Relaxed structures: I4/m Nb21S8(100) on R-3m Al4C3(0001)

1 cell of Nb21S8(100) on 6 of Al4C3(0001), with [001] along [1-210]; the film is strained by +3.0% and −0.9% in the plane and −1.1% along its normal. The learned potential PET-MAD placed the film on the substrate, for up to three pairs of terminations. DFT then relaxed up to 6 Å on each side of the interface, with the rest of the substrate held and the rest of the film rigid, and the same atoms of each slab alone.

The interface (72 Al, 54 C, 42 Nb and 16 S atoms), relaxed in r2SCAN+rVV10:
184
Lattice="3.3304 0 0 0 17.3054 0 0 0 53.76" pbc="T T F"
Al 3.329 1.918 6.791
Al 1.663 4.802 6.791
Al 3.329 7.687 6.791
Al 1.663 10.571 6.791
Al 3.329 13.455 6.791
Al 1.663 16.339 6.791
C 1.663 2.879 7.028
C 3.329 5.763 7.028
C 1.663 8.647 7.028
C 3.329 11.532 7.028
C 1.663 14.416 7.028
C 3.329 17.3 7.028
Al 1.667 2.881 8.97
Al 0.002 5.765 8.97
Al 1.667 8.649 8.97
Al 0.002 11.533 8.97
Al 1.667 14.418 8.97
Al 0.002 17.302 8.97
C 0 1.919 9.977
C 1.665 4.804 9.977
C 0 7.688 9.977
C 1.665 10.572 9.977
C 0 13.456 9.977
C 1.665 16.341 9.977
Al 1.667 0.957 10.958
Al 0.001 3.841 10.958
Al 1.667 6.725 10.958
Al 0.001 9.609 10.958
Al 1.667 12.494 10.958
Al 0.001 15.378 10.958
C 1.665 0.961 12.867
C 0 3.846 12.867
C 1.665 6.73 12.867
C 0 9.614 12.867
C 1.665 12.498 12.867
C 0 15.383 12.867
Al 0 1.923 13.205
Al 1.665 4.807 13.205
Al 0 7.691 13.205
Al 1.665 10.575 13.205
Al 0 13.46 13.205
Al 1.665 16.344 13.205
Al 1.665 0.961 15.023
Al 0 3.846 15.023
Al 1.665 6.73 15.023
Al 0 9.614 15.023
Al 1.665 12.498 15.023
Al 0 15.383 15.023
C 0 1.923 15.36
C 1.665 4.807 15.36
C 0 7.691 15.36
C 1.665 10.575 15.36
C 0 13.46 15.36
C 1.665 16.344 15.36
Al 0 1.923 17.273
Al 1.665 4.807 17.273
Al 0 7.691 17.273
Al 1.665 10.575 17.273
Al 0 13.46 17.273
Al 1.665 16.344 17.273
C 1.665 0.961 18.263
C 0 3.846 18.263
C 1.665 6.73 18.263
C 0 9.614 18.263
C 1.665 12.498 18.263
C 0 15.383 18.263
Al 0 0 19.255
Al 1.665 2.884 19.255
Al 0 5.769 19.255
Al 1.665 8.653 19.255
Al 0 11.537 19.255
Al 1.665 14.421 19.255
C 0 0 21.167
C 1.665 2.884 21.167
C 0 5.769 21.167
C 1.665 8.653 21.167
C 0 11.537 21.167
C 1.665 14.421 21.167
Al 1.665 0.961 21.504
Al 0 3.846 21.504
Al 1.665 6.73 21.504
Al 0 9.614 21.504
Al 1.665 12.498 21.504
Al 0 15.383 21.504
Al 0 0 23.322
Al 1.665 2.884 23.322
Al 0 5.769 23.322
Al 1.665 8.653 23.322
Al 0 11.537 23.322
Al 1.665 14.421 23.322
C 1.665 0.961 23.66
C 0 3.846 23.66
C 1.665 6.73 23.66
C 0 9.614 23.66
C 1.665 12.498 23.66
C 0 15.383 23.66
Al 1.665 0.866 25.555
Al 0 3.855 25.553
Al 1.665 6.713 25.558
Al 0 9.669 25.571
Al 1.665 12.505 25.608
Al 0 15.366 25.596
C 1.665 2.903 26.517
C 1.665 8.672 26.514
C 0 5.737 26.569
C 0 11.529 26.63
C 1.665 14.424 26.608
C 0 17.267 26.555
Al 0 1.888 27.394
Al 0 7.717 27.423
Al 1.666 4.803 27.584
Al 0 13.452 27.637
Al 1.665 10.584 27.68
Al 1.665 16.307 27.68
C 0 1.904 29.265
C 0 7.672 29.283
Al 1.665 2.755 29.494
C 1.665 4.745 29.639
C 0 13.456 29.56
C 1.665 16.351 29.649
Al 1.665 8.479 29.709
C 1.665 10.48 29.668
Al 0 5.869 29.779
Al 0 0.067 29.89
Al 1.665 14.384 29.966
Al 0 11.572 30.094
Nb 0 3.923 31.598
S 1.665 2.025 31.834
Nb 1.665 10.098 31.859
Nb 1.665 16.648 32.092
Nb 1.666 6.396 32.153
S 1.665 14.237 32.643
S 0.001 8.251 32.805
Nb 3.33 12.27 33.069
Nb 0 1.195 33.376
Nb 1.665 3.585 33.892
S 1.665 10.777 34.181
Nb 0.001 5.937 34.316
Nb 3.33 15.337 34.277
Nb 1.666 8.4 34.797
Nb 1.665 13.152 35.175
Nb 1.665 0.545 35.575
Nb 0 3.101 36.027
Nb 0 10.851 36.046
S 1.664 15.489 36.253
Nb 1.667 5.423 36.524
Nb 0.003 7.735 37.123
S 3.33 0.811 37.434
Nb 3.329 13.981 37.448
S 1.665 12.046 37.483
Nb 1.665 2.504 38.239
Nb 1.665 9.733 38.327
Nb 1.665 16.493 38.515
S 1.667 6.883 38.739
Nb 0.002 4.858 38.851
Nb 1.661 12.811 39.838
S 3.33 10.787 39.946
Nb 0 1.201 40.176
Nb 0.002 7.933 40.362
Nb 0 15.164 40.445
Nb 1.667 3.694 41.248
S 0 5.626 41.211
S 1.667 16.869 41.239
Nb 1.665 9.935 41.56
Nb 3.33 12.251 42.158
S 0.004 2.183 42.443
Nb 1.664 14.585 42.638
Nb 1.665 6.806 42.672
Nb 3.329 17.097 43.147
Nb 0.003 4.496 43.552
Nb 3.33 9.277 43.861
Nb 1.665 11.724 44.342
Nb 1.671 2.153 44.48
S 0.002 6.922 44.484
Nb 0 14.032 44.825
Nb 1.668 16.312 45.364
Nb 1.668 5.438 45.629
S 1.669 9.489 45.898
S 0.002 3.447 45.98
Nb 0.002 0.891 46.288
Nb 0.003 11.304 46.504
Nb 0.005 7.747 46.633
Nb 1.669 13.567 46.992
S 0.002 15.518 47.074

The strained slab of I4/m Nb21S8(100) alone (42 Nb and 16 S atoms), relaxed in r2SCAN+rVV10:
58
Lattice="3.3304 0 0 0 17.3054 0 0 0 28.8" pbc="T T F"
S 1.665 2.022 6.608
Nb 0.001 4.031 6.784
Nb 1.667 9.835 7.096
Nb 1.667 6.32 7.217
Nb 1.666 16.743 7.454
S 1.666 14.197 7.777
S 0.002 8.145 7.897
Nb 0.001 12.193 8.111
Nb 0.001 1.282 8.391
Nb 1.667 3.578 8.902
S 1.666 10.706 9.232
Nb 0 15.418 9.347
Nb 0.002 5.896 9.4
Nb 1.667 8.341 9.904
Nb 1.665 13.123 10.214
Nb 1.665 0.532 10.622
Nb 0.001 3.051 11.081
Nb 0.001 10.822 11.076
S 1.665 15.457 11.329
Nb 1.667 5.354 11.603
Nb 0.003 7.687 12.181
S 0 0.763 12.493
S 1.666 11.998 12.542
Nb 3.33 13.933 12.506
Nb 1.665 2.456 13.298
Nb 1.666 9.685 13.385
Nb 1.666 16.445 13.574
S 1.667 6.835 13.798
Nb 0.003 4.81 13.91
Nb 1.662 12.763 14.896
S 0 10.739 15.005
Nb 0.001 1.153 15.235
Nb 0.003 7.885 15.421
Nb 0.001 15.116 15.504
Nb 1.668 3.646 16.307
S 0.001 5.578 16.27
S 1.667 16.821 16.298
Nb 1.666 9.887 16.619
Nb 0 12.203 17.217
S 0.005 2.135 17.502
Nb 1.666 6.758 17.731
Nb 1.665 14.537 17.696
Nb 3.33 17.049 18.206
Nb 0.004 4.448 18.61
Nb 0 9.229 18.92
Nb 1.666 11.676 19.401
Nb 1.671 2.105 19.539
S 0.003 6.874 19.543
Nb 0.001 13.984 19.884
Nb 1.669 16.264 20.423
Nb 1.668 5.39 20.688
S 0.002 3.4 21.039
S 1.669 9.441 20.957
Nb 0.003 0.843 21.347
Nb 0.004 11.256 21.563
Nb 0.006 7.699 21.692
Nb 1.669 13.519 22.051
S 0.003 15.47 22.133
